Relaxed structures: Pmc21 ScAlN2(110) [wurtzite (10-10)] on F-43m BeS(110)

1 cell of ScAlN2(110) on 2 of BeS(110), with [001] along [001]; the film is strained by +1.4% and −1.4% in the plane and −0.2% along its normal. The learned potential PET-MAD placed the film on the substrate, for up to three pairs of terminations. DFT then relaxed up to 6 Å on each side of the interface, with the rest of the substrate held and the rest of the film rigid, and the same atoms of each slab alone.

The interface (14 Al, 22 Be, 28 N, 22 S and 14 Sc atoms), relaxed in r2SCAN+rVV10:
100
Lattice="0 4.8647 0 -6.8798 0 0 0 0 50.4" pbc="T T F"
S -5.162 3.59 6.512
S -1.722 3.59 6.512
Be -3.442 4.526 7.003
Be -0.002 4.526 7.003
S -6.878 1.22 8.32
S -3.438 1.22 8.32
Be -5.158 2.434 8.262
Be -1.718 2.434 8.262
S -5.159 3.641 10.018
S -1.72 3.641 10.018
Be -6.879 4.861 10.048
Be -3.439 4.861 10.048
S -3.44 1.216 11.741
S 0 1.216 11.741
Be -5.16 2.432 11.741
Be -1.72 2.432 11.741
Be -3.44 0 13.461
Be 0 0 13.461
S -5.16 3.648 13.461
S -1.72 3.648 13.461
S -3.44 1.216 15.181
S 0 1.216 15.181
Be -5.16 2.432 15.181
Be -1.72 2.432 15.181
Be -3.44 0 16.901
Be 0 0 16.901
S -5.16 3.648 16.901
S -1.72 3.648 16.901
S -3.44 1.216 18.621
S 0 1.216 18.621
Be -5.16 2.432 18.621
Be -1.72 2.432 18.621
Be -0.006 0.003 20.345
S -5.158 3.662 20.289
S -1.722 3.653 20.334
Be -3.435 0.002 20.353
Be -5.163 2.427 21.953
Be -1.697 2.438 22.033
S -3.427 1.232 22.107
S -0.003 1.218 22.073
S -5.191 3.658 23.577
S -1.667 3.584 23.789
Be -6.873 0.138 23.937
Be -3.643 0.146 23.935
N -3.743 0.62 25.538
N -0.031 0.797 25.456
Sc -3.698 2.733 25.483
Al -0.245 2.626 25.691
Al -5.404 0.221 26.471
Sc -1.843 0.286 26.459
N -5.501 3.188 26.472
N -1.868 2.98 26.662
N -5.427 0.565 28.396
N -1.746 0.709 28.488
Al -1.857 2.6 28.511
Sc -5.364 2.728 28.454
N -0.277 3.155 29.344
Al -0.191 0.177 29.382
Sc -3.53 0.284 29.413
N -3.494 2.979 29.47
N -0.199 0.547 31.3
Sc -0.152 2.713 31.323
N -3.41 0.715 31.42
Al -3.503 2.605 31.363
N -1.938 3.163 32.223
Al -1.84 0.179 32.281
Sc -5.198 0.278 32.319
N -5.153 2.963 32.343
N -1.849 0.547 34.192
Sc -1.801 2.713 34.215
N -5.059 0.715 34.312
Al -5.152 2.605 34.255
N -3.587 3.163 35.115
Al -3.49 0.179 35.173
Sc -6.847 0.278 35.211
N -6.803 2.963 35.235
N -3.498 0.547 37.084
Al -6.801 2.605 37.146
Sc -3.451 2.713 37.107
N -6.708 0.715 37.204
N -5.237 3.163 38.006
Al -5.139 0.179 38.065
Sc -1.617 0.278 38.102
N -1.572 2.963 38.127
N -5.161 0.546 39.962
Al -1.584 2.618 40.038
Sc -5.116 2.724 40.005
N -1.496 0.722 40.107
Al -6.786 0.165 40.915
N -0.025 3.156 40.909
Sc -3.309 0.291 40.951
N -3.225 2.992 40.984
N -6.77 0.538 42.841
Sc -6.779 2.717 42.944
N -3.198 0.758 42.983
Al -3.251 2.66 42.956
Al -1.583 0.067 43.444
N -4.899 3.095 43.754
N -1.685 3.191 43.801
Sc -4.953 0.227 43.903

The strained slab of Pmc21 ScAlN2(110) [wurtzite (10-10)] alone (14 Al, 28 N and 14 Sc atoms), relaxed in r2SCAN+rVV10:
56
Lattice="0 4.8647 0 -6.8798 0 0 0 0 32" pbc="T T F"
Sc -3.693 2.65 6.819
N -0.083 0.759 6.922
N -3.755 0.67 6.986
Al -0.186 2.503 7.266
N -5.448 3.191 7.728
Al -5.402 0.221 7.767
Sc -1.872 0.282 7.773
N -1.878 2.98 7.872
N -5.424 0.562 9.734
N -1.742 0.722 9.808
Al -1.86 2.595 9.796
Sc -5.336 2.72 9.755
N -0.272 3.153 10.607
Al -0.184 0.183 10.675
Sc -3.528 0.289 10.7
N -3.486 2.979 10.751
N -0.201 0.547 12.586
Al -3.505 2.605 12.649
Sc -0.154 2.713 12.61
N -3.412 0.715 12.707
N -1.94 3.163 13.509
Al -1.842 0.179 13.568
Sc -5.2 0.278 13.605
N -5.155 2.963 13.629
N -1.851 0.547 15.478
Al -5.154 2.605 15.541
Sc -1.803 2.713 15.502
N -5.061 0.715 15.598
N -3.589 3.163 16.401
Al -3.492 0.179 16.459
Sc -6.849 0.278 16.497
N -6.805 2.963 16.521
N -3.5 0.547 18.37
Al -6.803 2.605 18.433
Sc -3.453 2.713 18.393
N -6.71 0.715 18.49
N -5.239 3.163 19.293
Al -5.141 0.179 19.351
Sc -1.619 0.278 19.389
N -1.574 2.963 19.413
N -5.163 0.546 21.248
Al -1.586 2.618 21.324
Sc -5.118 2.724 21.292
N -1.498 0.722 21.393
Al -6.788 0.165 22.202
Sc -3.311 0.291 22.237
N -0.027 3.156 22.195
N -3.227 2.992 22.271
N -6.772 0.538 24.127
Sc -6.781 2.717 24.23
Al -3.253 2.66 24.242
N -3.2 0.758 24.269
Al -1.584 0.067 24.73
N -4.901 3.095 25.04
N -1.687 3.191 25.088
Sc -4.955 0.227 25.189
